Relaxed surfaces of NbSc4Ge3 (I4/mcm)

Miller indices refer to the conventional cell with roughly a = 10.5 Å, c = 5.2 Å. A slab's termination, or an adsorbate's site, needn't be the most stable one. Unless it was free, the lattice is the bulk crystal's, which may come from another functional.

A (211) slab (18 Ge, 6 Nb and 24 Sc atoms), relaxed in LDA:
48
Lattice="7.8126 0 0 -2.6925 10.4824 0 0 0 24.9475" pbc="T T F"
Sc 5.414 3.831 7.662
Sc -0.012 8.729 7.706
Ge -0.606 5.936 7.867
Sc 4.644 7.14 7.9
Nb 4.697 0.807 8.376
Ge 2.128 1.072 8.449
Sc 1.027 3.726 8.73
Ge 2.566 8.827 8.92
Sc 5.005 10.164 8.931
Ge 3.423 5.14 9.106
Ge 6.578 2.323 9.589
Ge -1.4 7.802 9.804
Nb 3.917 2.542 9.902
Sc 1.181 6.637 10.003
Sc 5.948 5.096 10.292
Sc 0.285 9.897 10.493
Sc 3.885 7.446 10.979
Sc 0.988 1.849 11.133
Sc 5.727 0.27 11.227
Nb 2.968 4.311 11.575
Ge -2.257 9.581 11.579
Ge 0.365 4.733 11.933
Ge 3.443 1.837 12.458
Sc 5.915 3.122 12.493
Sc -0.795 7.36 12.454
Ge 1.678 8.646 12.49
Ge 4.756 5.749 13.015
Ge 7.378 0.901 13.368
Nb 2.152 6.172 13.372
Sc -0.607 10.212 13.721
Sc 4.132 8.634 13.815
Sc 1.235 3.037 13.969
Sc 4.835 0.586 14.454
Sc -0.828 5.386 14.655
Sc 3.939 3.846 14.944
Nb 1.203 7.94 15.045
Ge 6.52 2.68 15.144
Ge -1.458 8.159 15.359
Ge 1.697 5.342 15.841
Sc 0.116 0.319 16.017
Ge 2.555 1.655 16.027
Sc 4.093 6.756 16.218
Ge 2.993 9.41 16.498
Nb 0.423 9.675 16.572
Sc 0.476 3.342 17.047
Ge 5.727 4.547 17.081
Sc 5.133 1.753 17.241
Sc -0.294 6.651 17.286

A (101) slab (18 Ge, 6 Nb and 24 Sc atoms), relaxed in LDA:
48
Lattice="7.8126 0 0 0.8975 7.7609 0 0 0 28.3046" pbc="T T F"
Sc 1.525 4.61 7.651
Ge 6.056 0.735 8.043
Sc 4.675 3.17 8.108
Ge 2.177 2.127 8.158
Nb 6.603 5.962 8.397
Sc 1.68 7.525 8.387
Ge 3.794 5.707 8.734
Sc 7.441 2.829 9.123
Sc 3.799 0.418 9.587
Ge 8.333 5.238 10.227
Sc 2.746 3.601 10.501
Ge 1.313 1.235 10.61
Nb 5.663 5.078 10.572
Sc 6.57 0.038 10.785
Ge 5.208 2.448 11.027
Sc 2.762 6.405 11.375
Sc 7.688 3.001 12.208
Ge 5.246 6.897 12.562
Sc 2.983 1.553 12.793
Ge 0.445 0.41 12.964
Nb 4.805 4.289 12.952
Sc 7.735 5.781 13.119
Ge 2.16 4.131 13.416
Sc 5.712 1.218 13.816
Sc 2.998 6.543 14.488
Ge 6.55 3.63 14.889
Sc 0.975 1.979 15.186
Ge 8.265 7.351 15.341
Nb 3.905 3.472 15.353
Sc 5.727 6.208 15.512
Ge 3.464 0.863 15.742
Sc 1.022 4.759 16.096
Sc 5.949 1.356 16.93
Ge 3.502 5.313 17.278
Sc 2.14 7.723 17.52
Nb 3.047 2.683 17.732
Ge 7.397 6.526 17.695
Sc 5.965 4.16 17.803
Ge 0.377 2.523 18.078
Sc 4.911 7.343 18.718
Sc 1.269 4.931 19.181
Ge 4.916 2.054 19.57
Sc 7.03 0.236 19.918
Nb 2.108 1.799 19.907
Ge 6.533 5.634 20.146
Sc 4.036 4.591 20.196
Ge 2.654 7.026 20.262
Sc 7.185 3.151 20.654

A (001) slab (24 Ge, 8 Nb and 32 Sc atoms), relaxed in LDA:
64
Lattice="10.3947 0 0 0 10.3947 0 0 0 25.4919" pbc="T T F"
Ge 0 0 7.299
Nb 0 5.197 7.744
Sc 0.724 2.281 8.535
Sc 9.671 8.114 8.535
Sc 8.158 0.736 8.589
Sc 2.237 9.659 8.589
Ge 3.531 1.746 8.938
Ge 8.655 3.504 8.904
Ge 1.74 6.891 8.904
Ge 6.864 8.649 8.938
Sc 5.993 2.922 8.975
Sc 2.832 4.381 9.023
Sc 7.563 6.014 9.023
Sc 4.401 7.472 8.975
Ge 0 0 9.932
Nb 5.197 0 9.963
Nb 0 5.197 10.137
Ge 5.197 5.197 10.075
Sc 2.274 0.829 11.287
Sc 9.581 2.257 11.307
Sc 0.814 8.138 11.307
Sc 8.121 9.566 11.287
Ge 6.837 1.617 11.372
Ge 3.557 8.778 11.372
Sc 4.383 2.906 11.543
Ge 1.671 3.537 11.486
Ge 8.723 6.858 11.486
Sc 6.012 7.489 11.543
Sc 7.496 4.343 11.557
Sc 2.899 6.052 11.557
Ge 0 0 12.653
Nb 5.197 0 12.715
Nb 0 5.197 12.777
Ge 5.197 5.197 12.839
Sc 8.096 0.855 13.934
Sc 0.814 2.291 13.949
Sc 9.58 8.103 13.949
Sc 2.298 9.54 13.934
Ge 3.526 1.66 14.006
Ge 6.869 8.734 14.006
Ge 8.755 3.58 14.12
Ge 1.64 6.814 14.12
Sc 6.011 2.941 14.185
Sc 2.923 4.368 14.205
Sc 7.471 6.027 14.205
Sc 4.384 7.454 14.185
Ge 0 0 15.417
Nb 5.197 0 15.355
Nb 0 5.197 15.529
Ge 5.197 5.197 15.56
Sc 2.366 0.817 16.469
Sc 9.599 2.275 16.517
Sc 0.796 8.12 16.517
Sc 8.029 9.578 16.469
Ge 6.937 1.693 16.587
Ge 1.667 3.452 16.554
Ge 8.728 6.943 16.554
Ge 3.457 8.701 16.587
Sc 7.434 4.461 16.903
Sc 2.961 5.933 16.903
Sc 4.473 2.917 16.957
Sc 5.921 7.478 16.957
Nb 5.197 0 17.748
Ge 5.197 5.197 18.193

A (100) slab (12 Ge, 4 Nb and 16 Sc atoms), relaxed in LDA:
32
Lattice="5.296 0 0 0 10.3947 0 0 0 24.6994" pbc="T T F"
Sc 0 0.927 7.56
Sc 2.648 9.467 7.56
Ge 0 3.465 8.216
Ge 2.648 6.929 8.216
Sc 2.648 2.407 8.752
Sc 0 7.988 8.752
Ge 1.324 0 9.745
Ge 3.972 0 9.745
Nb 1.324 5.197 9.732
Nb 3.972 5.197 9.732
Sc 0 2.261 10.634
Sc 2.648 8.134 10.634
Ge 2.648 3.522 11.348
Ge 0 6.873 11.348
Sc 2.648 0.815 12.071
Sc 0 9.579 12.071
Sc 0 4.382 12.629
Sc 2.648 6.013 12.629
Ge 0 1.675 13.351
Ge 2.648 8.719 13.351
Sc 2.648 2.937 14.065
Sc 0 7.458 14.065
Nb 1.324 0 14.967
Nb 3.972 0 14.967
Ge 1.324 5.197 14.954
Ge 3.972 5.197 14.954
Sc 0 2.79 15.947
Sc 2.648 7.604 15.947
Ge 2.648 1.732 16.484
Ge 0 8.663 16.484
Sc 2.648 4.27 17.14
Sc 0 6.125 17.14

A (411) slab (30 Ge, 10 Nb and 40 Sc atoms), relaxed in LDA:
80
Lattice="10.8227 0 0 1.1045 11.6137 0 0 0 25.3975" pbc="T T F"
Ge 7.981 6.508 7.528
Sc 3.161 8.24 7.587
Ge 11.375 9.143 7.791
Nb 7.408 0.919 7.871
Sc 1.052 3.668 8.02
Sc 5.381 5.411 7.965
Sc 5.694 10.943 8.028
Sc 8.556 9.135 8.149
Ge 2.946 1.63 8.221
Ge 9.87 1.712 8.188
Sc 8.228 3.95 8.156
Sc 2.221 11.24 8.244
Ge 5.97 8.105 8.45
Ge 2.503 5.904 8.599
Sc 10.508 6.609 8.67
Nb 5.533 2.211 8.806
Sc 10.347 11.053 9.718
Nb 3.54 3.686 9.835
Ge 4.015 9.552 9.772
Ge 6.367 0.101 10.085
Sc 7.712 6.565 10.244
Sc 1.513 8.329 10.242
Sc 0.698 2.021 10.348
Ge 6.064 4.356 10.378
Ge 9.795 4.487 10.406
Sc 4.33 6.841 10.439
Sc 8.136 2.209 10.532
Sc 3.486 0.49 10.672
Ge 9.394 8.676 10.84
Nb 1.519 5.088 10.953
Sc 6.523 9.349 11.019
Ge 2.073 10.926 10.987
Sc 5.421 2.222 12.026
Ge 9.847 0.687 12.124
Nb 10.385 6.502 12.11
Ge 2.524 2.945 12.21
Sc 8.459 11.042 12.547
Sc 7.661 4.808 12.626
Sc 3.785 9.383 12.597
Ge 2.144 7.121 12.656
Ge 5.896 7.278 12.741
Sc 4.255 5.015 12.801
Sc 11.202 9.591 12.771
Sc 10.404 3.357 12.851
Ge 5.516 11.454 13.188
Ge 7.911 2.098 13.273
Nb 8.478 7.896 13.287
Sc 1.514 0.563 13.372
Ge 5.967 3.472 14.41
Sc 1.517 5.05 14.378
Nb 6.521 9.31 14.444
Ge 9.468 5.722 14.557
Sc 3.449 2.295 14.726
Sc 9.622 0.576 14.866
Sc 6.237 0.764 15.049
Sc 3.71 7.557 14.959
Ge 9.067 9.912 14.992
Ge 1.976 10.043 15.019
Sc 6.527 6.07 15.156
Sc 11.151 7.833 15.154
Ge 0.569 2.683 15.313
Ge 4.025 4.847 15.625
Nb 4.5 10.713 15.562
Sc 8.515 3.346 15.679
Nb 1.402 0.574 16.591
Sc 8.355 7.789 16.728
Ge 5.537 8.494 16.799
Ge 2.07 6.293 16.948
Ge 7.888 1.073 17.209
Ge 3.99 1.154 17.176
Sc 5.819 3.158 17.153
Sc 10.306 5.264 17.249
Sc 10.635 10.448 17.241
Sc 2.346 3.455 17.369
Sc 2.659 8.987 17.432
Sc 6.988 10.73 17.378
Nb 10.351 1.865 17.526
Ge 7.488 5.255 17.607
Sc 4.879 6.158 17.81
Ge 10.881 7.89 17.869

A (111) slab (30 Ge, 10 Nb and 40 Sc atoms), relaxed in LDA with the first 27 atoms held:
80
Lattice="11.6661 0 0 -2.4042 11.4156 0 0 0 25.0331" pbc="T T F"
Nb 0.601 4.245 10.673
Ge 6.434 4.245 10.673
Ge -0.601 9.953 10.673
Nb 5.232 9.953 10.673
Sc 9.085 3.435 10.892
Sc 0.738 7.525 10.892
Ge 7.31 8.267 10.969
Sc 1.94 1.275 11.138
Sc 3.783 3.547 11.138
Ge 8.512 0.845 11.747
Ge 3.154 8.62 11.747
Sc 7.883 5.918 12.356
Sc 9.726 8.19 12.356
Ge 4.356 1.198 12.525
Sc 10.928 1.94 12.602
Sc 2.581 6.03 12.602
Nb -0.601 5.22 12.821
Ge 5.232 5.22 12.821
Ge -1.803 10.928 12.821
Nb 4.03 10.928 12.821
Sc 6.571 2.793 13.04
Sc 0.848 10.118 13.04
Ge 1.477 3.534 13.117
Sc 5.369 7.958 13.286
Sc 7.212 10.23 13.286
Ge 8.987 3.887 13.895
Ge 0.275 7.528 13.895
Ge 5.463 6.78 7.789
Ge 8.384 10.381 7.789
Sc 10.275 3.939 8.205
Sc 0.49 6.257 8.205
Sc 1.531 0.025 8.331
Sc 4.922 4.204 8.331
Ge 7.662 3.262 8.426
Ge 0.614 8.954 8.426
Ge 4.267 10.736 8.385
Sc 8.952 0.847 8.601
Sc 3.243 8.189 8.601
Nb 6.351 9.044 8.566
Nb 1.75 3.313 8.743
Ge 3.739 1.699 8.95
Sc 7.731 5.934 8.954
Sc 9.68 8.336 8.954
Ge -0.307 1.891 9.661
Ge 2.717 5.618 9.661
Sc 6.282 1.519 10.101
Sc 2.035 10.663 10.101
Ge 10.163 5.952 10.326
Sc 5.089 6.701 10.516
Sc 8.384 10.763 10.516
Sc 2.063 1.152 14.486
Sc 3.929 3.452 14.486
Ge 7.736 7.921 14.661
Sc 8.434 1.301 14.761
Sc 2.692 8.602 14.761
Nb 9.81 6.238 14.92
Nb 5.288 0.442 14.994
Ge 11.072 0.48 14.996
Ge 4.039 6.19 14.996
Sc 6.738 5.405 15.134
Sc -1.674 9.417 15.134
Ge 4.979 10.158 15.306
Sc -0.424 3.194 15.506
Sc 1.419 5.464 15.506
Ge 6.152 2.862 16.016
Ge 0.694 10.514 16.016
Ge 2.102 3.027 16.684
Sc 5.498 7.79 16.67
Sc 7.403 10.138 16.67
Nb 4.112 1.397 16.912
Sc 8.612 3.9 16.917
Nb 8.728 7.117 16.943
Sc 0.185 7.893 16.917
Sc 0.927 0.583 17.248
Ge 9.888 1.439 17.23
Sc 4.252 4.681 17.248
Ge -0.837 5.412 17.223
Ge 2.856 7.152 17.23
Sc 7.247 0.771 17.417
Sc 2.966 9.874 17.417

A (301) slab (24 Ge, 8 Nb and 32 Sc atoms), relaxed in LDA with the first 24 atoms held:
64
Lattice="10.3947 0 0 5.1973 9.4931 0 0 0 26.2807" pbc="T T F"
Ge 13.934 9.215 11.044
Ge 12.052 5.969 11.169
Sc 11.223 8.863 11.582
Sc 7.498 2.392 11.799
Ge 5.197 3.953 11.831
Nb 10.395 3.953 11.831
Sc 7.498 5.515 11.863
Sc 6.025 8.537 12.08
Ge 1.658 1.938 12.493
Ge 8.737 8.185 12.619
Sc 4.369 1.586 13.032
Sc 2.896 4.608 13.249
Ge 5.197 6.169 13.281
Nb 10.395 6.169 13.281
Sc 13.291 7.731 13.313
Sc 9.567 1.26 13.53
Ge 8.737 4.154 13.943
Ge 6.855 0.908 14.068
Sc 6.025 3.802 14.482
Sc 7.498 6.824 14.699
Ge 5.197 8.385 14.731
Nb 10.395 8.385 14.731
Sc 2.301 0.453 14.762
Sc 11.223 3.476 14.98
Sc 7.958 5.36 7.539
Ge 10.212 6.642 7.463
Sc 7.973 8.413 7.55
Nb 5.272 6.777 7.742
Sc 4.225 2.101 7.864
Ge 3.54 4.875 8.239
Ge 1.69 1.503 8.317
Sc 11.168 4.284 8.519
Sc 12.614 7.316 8.718
Ge 10.436 9.044 8.754
Sc 7.583 1.231 8.942
Nb 5.263 8.925 8.995
Sc 5.98 4.192 9.295
Ge 8.69 3.794 9.748
Ge 6.922 7.028 9.69
Sc 9.607 6.629 10.114
Sc 2.943 0.163 10.351
Ge 5.222 1.737 10.358
Nb 10.374 1.713 10.364
Sc 2.863 3.336 10.405
Sc 4.374 6.393 10.637
Ge 12.018 6.355 15.417
Ge 3.509 3.166 15.541
Sc 4.355 5.999 15.881
Nb 5.159 1.157 16.102
Sc 13.304 9.079 16.093
Ge 10.451 1.124 16.268
Sc 8.163 2.829 16.408
Sc 9.547 5.736 16.551
Ge 6.812 5.264 16.834
Ge 8.713 8.543 16.818
Sc 6.067 8.05 17.344
Nb 5.235 3.364 17.51
Sc 2.479 1.69 17.603
Sc 12.688 4.97 17.739
Ge 10.524 3.331 17.785
Sc 11.239 8.124 17.889
Ge 6.761 1.264 18.162
Ge 13.944 7.499 18.265
Sc 9.282 0.776 18.678

A (321) slab (30 Ge, 10 Nb and 40 Sc atoms), relaxed in LDA:
80
Lattice="7.8126 0 0 3.3251 14.4631 0 0 0 26.5341" pbc="T T F"
Ge 3.355 4.327 7.58
Ge 6.622 6.757 7.564
Sc 1.212 2.727 7.671
Sc 7.996 9.056 7.76
Sc 5.988 11.755 7.79
Ge 2.176 0.127 7.874
Nb 8.09 14.221 7.864
Sc 9.062 5.959 8.271
Sc 3.07 10.124 8.298
Sc 5.99 4.298 8.415
Ge 6.583 1.555 8.595
Sc 4.057 6.766 8.645
Ge 5.548 9.077 8.683
Sc 3.253 13.306 8.652
Ge 8.6 11.87 8.804
Nb 3.923 1.875 8.928
Ge 9.48 8.392 9.924
Ge 4.687 11.257 10.097
Nb 2.982 3.986 10.155
Sc 6.339 13.483 10.241
Sc 0.99 1.473 10.289
Ge 8.15 4.389 10.322
Sc 7.006 7.14 10.263
Sc 7.211 10.243 10.702
Sc 9.084 14.384 10.701
Ge 4.726 5.788 11.145
Sc 4.162 8.701 11.12
Sc 5.914 3.022 11.171
Sc 9.971 11.115 11.223
Nb 2.062 6.181 11.396
Ge 3.79 13.386 11.359
Ge 3.471 1.737 11.532
Ge 7.716 12.687 12.481
Ge 7.374 1.08 12.636
Nb 9.027 8.319 12.646
Sc 1.161 3.359 12.759
Sc 6.965 5.748 12.835
Ge 6.355 8.685 12.848
Sc 5.233 11.446 12.808
Sc 2.085 0.091 13.275
Sc 3.933 4.2 13.26
Sc 4.109 7.308 13.726
Ge 2.987 10.069 13.686
Sc 10.19 13.007 13.699
Sc 4.857 0.932 13.776
Ge 6.456 3.211 13.898
Nb 8.128 10.435 13.889
Ge 1.627 6.067 14.053
Ge 2.547 2.554 15.002
Nb 7.28 12.573 15.138
Ge 5.553 5.368 15.175
Sc 7.184 7.64 15.311
Sc 7.916 1.269 15.363
Sc 5.181 10.054 15.414
Ge 4.617 12.967 15.389
Sc 8.072 4.371 15.833
Sc 2.132 8.512 15.832
Sc 5.027 2.819 16.245
Ge 9.005 14.365 16.213
Sc 3.004 5.271 16.293
Sc 10.149 11.614 16.271
Nb 3.036 0.306 16.379
Ge 4.656 7.497 16.437
Ge 7.675 10.362 16.61
Nb 2.094 2.417 17.606
Ge 8.556 6.884 17.731
Ge 7.247 2.736 17.939
Sc 6.089 5.448 17.882
Ge 3.795 9.677 17.851
Sc 5.285 11.988 17.889
Sc 3.353 14.456 18.119
Sc 6.272 8.631 18.236
Sc 8.094 12.795 18.263
Ge 3.841 4.164 18.66
Nb 1.253 4.534 18.671
Sc 3.355 6.999 18.744
Sc 9.159 9.698 18.774
Sc 4.806 1.564 18.863
Ge 10.534 11.998 18.971
Ge 5.988 14.428 18.954

A (112) slab (30 Ge, 10 Nb and 40 Sc atoms), relaxed in LDA with the first 29 atoms held:
80
Lattice="7.8126 0 0 0 14.7003 0 0 0 27.3562" pbc="T T F"
Sc 2.082 8.392 11.441
Sc 2.082 13.659 11.441
Ge 7.364 0 11.937
Ge 3.458 1.331 11.937
Ge 3.458 6.019 11.937
Ge 7.364 7.35 11.937
Sc 4.833 8.392 12.432
Sc 4.833 13.659 12.432
Ge 5.663 11.025 12.731
Sc 5.935 2.213 12.829
Sc 5.935 5.138 12.829
Nb 3.009 3.675 13.182
Nb 3.009 11.025 13.182
Sc 0.082 9.563 13.535
Sc 0.082 12.488 13.535
Ge 0.355 3.675 13.634
Sc 1.184 1.042 13.932
Sc 1.184 6.309 13.932
Ge 6.466 0 14.428
Ge 6.466 7.35 14.428
Ge 2.56 8.681 14.428
Ge 2.56 13.369 14.428
Sc 3.936 1.042 14.924
Sc 3.936 6.309 14.924
Ge 4.765 3.675 15.223
Sc 5.038 9.563 15.321
Sc 5.038 12.488 15.321
Nb 2.111 3.675 15.674
Nb 2.111 11.025 15.674
Sc 6.317 13.652 7.668
Ge 7.422 11.164 7.945
Sc 7.581 2.199 7.98
Sc 7.611 5.104 8.045
Nb 4.876 3.605 8.373
Nb 4.874 11.054 8.423
Sc 1.826 9.551 8.596
Sc 1.89 12.494 8.606
Ge 2.012 3.645 8.72
Sc 2.965 1.081 8.981
Sc 2.958 6.224 9.013
Ge 0.515 7.314 9.297
Ge 0.47 14.674 9.275
Ge 4.257 8.623 9.535
Ge 4.328 13.418 9.541
Sc 5.73 1.081 10.009
Sc 5.745 6.3 9.997
Sc 6.827 9.475 10.176
Ge 6.589 3.683 10.32
Sc 6.793 12.484 10.393
Nb 3.927 3.677 10.665
Nb 3.878 11.025 10.689
Sc 0.971 2.164 11.035
Sc 0.987 5.14 11.071
Ge 1.212 11.016 11.147
Sc 7.041 2.213 15.991
Sc 7.003 5.164 16.023
Ge 7.273 11.04 16.157
Sc 0.335 8.408 16.382
Sc 0.304 13.669 16.387
Ge 5.574 0.027 16.932
Ge 1.698 1.294 16.877
Ge 1.685 6.046 16.874
Ge 5.573 7.335 16.987
Sc 3.093 13.621 17.513
Ge 3.94 11.029 17.616
Sc 4.207 2.282 17.705
Sc 3.082 8.373 17.774
Nb 1.186 3.596 17.999
Sc 4.129 5.217 17.995
Nb 1.223 11.124 18.149
Ge 6.456 3.762 18.409
Sc 6.053 9.515 18.509
Sc 6.091 12.626 18.545
Sc 7.16 1.105 18.886
Sc 7.423 6.392 18.864
Ge 0.748 8.836 19.095
Ge 0.824 13.494 19.151
Ge 4.703 0.095 19.39
Ge 4.891 7.309 19.459
Sc 2.259 1.072 19.651
